Relaxed crystal structures

Nb4As3 (Cmcm), relaxed in PBEsol:
{"group": "Cmcm", "cell": {"a": 3.492, "b": 14.652, "c": 18.669}, "sites": [["Nb", "4a", 0, 0, 0], ["Nb", "4c", 0, 0.0541, 0.25], ["Nb", "8f", 0, 0.2631, 0.1608], ["Nb", "8f", 0, 0.3294, 0.5272], ["Nb", "8f", 0, 0.4677, 0.1195], ["As", "4c", 0, 0.413, 0.25], ["As", "4c", 0, 0.6925, 0.25], ["As", "8f", 0, 0.0994, 0.1174], ["As", "8f", 0, 0.1562, 0.5781]]}
